Relaxed surfaces of Na2TiP2 (Ibam)

Miller indices refer to the conventional cell with roughly a = 6.3 Å, b = 11.5 Å, c = 6.2 Å. A slab's termination, or an adsorbate's site, needn't be the most stable one. Unless it was free, the lattice is the bulk crystal's, which may come from another functional.

A (130) slab (16 Na, 16 P and 8 Ti atoms), relaxed in r2SCAN+rVV10:
40
Lattice="6.1816 0 0 3.0908 11.4395 0 0 0 30.1678" pbc="T T F"
Na 6.182 5.264 7.577
P 3.091 5.361 8.423
P 6.182 7.546 9.75
Na 3.091 8.516 9.89
Ti 4.634 5.78 10.162
Ti 7.729 5.78 10.162
P 6.182 4.006 10.358
Na 3.091 2.988 10.462
Na 6.182 10.097 10.919
P 3.091 10.8 11.68
P 3.091 6.257 11.906
Na 6.182 6.829 12.875
P 3.091 1.697 13.008
Na 6.182 2.849 12.992
Ti 4.626 11.387 13.393
Ti 7.737 11.387 13.393
Na 3.091 8.492 13.734
P 6.182 9.635 13.803
Na 3.091 4.422 14.115
P 6.182 0.571 15.083
P 6.182 4.951 15.084
Na 3.091 1.1 16.053
P 3.091 7.326 16.365
Na 6.182 8.469 16.433
Ti 1.536 5.575 16.775
Ti 4.646 5.575 16.775
Na 6.182 2.673 17.176
P 3.091 3.825 17.16
Na 3.091 10.132 17.293
P 6.182 10.704 18.262
P 6.182 6.162 18.488
Na 3.091 6.864 19.249
Na 3.091 2.534 19.706
P 6.182 1.516 19.809
Ti 4.638 11.181 20.006
Ti 7.725 11.181 20.006
Na 6.182 8.445 20.278
P 3.091 9.416 20.418
P 3.091 0.161 21.745
Na 6.182 0.258 22.591
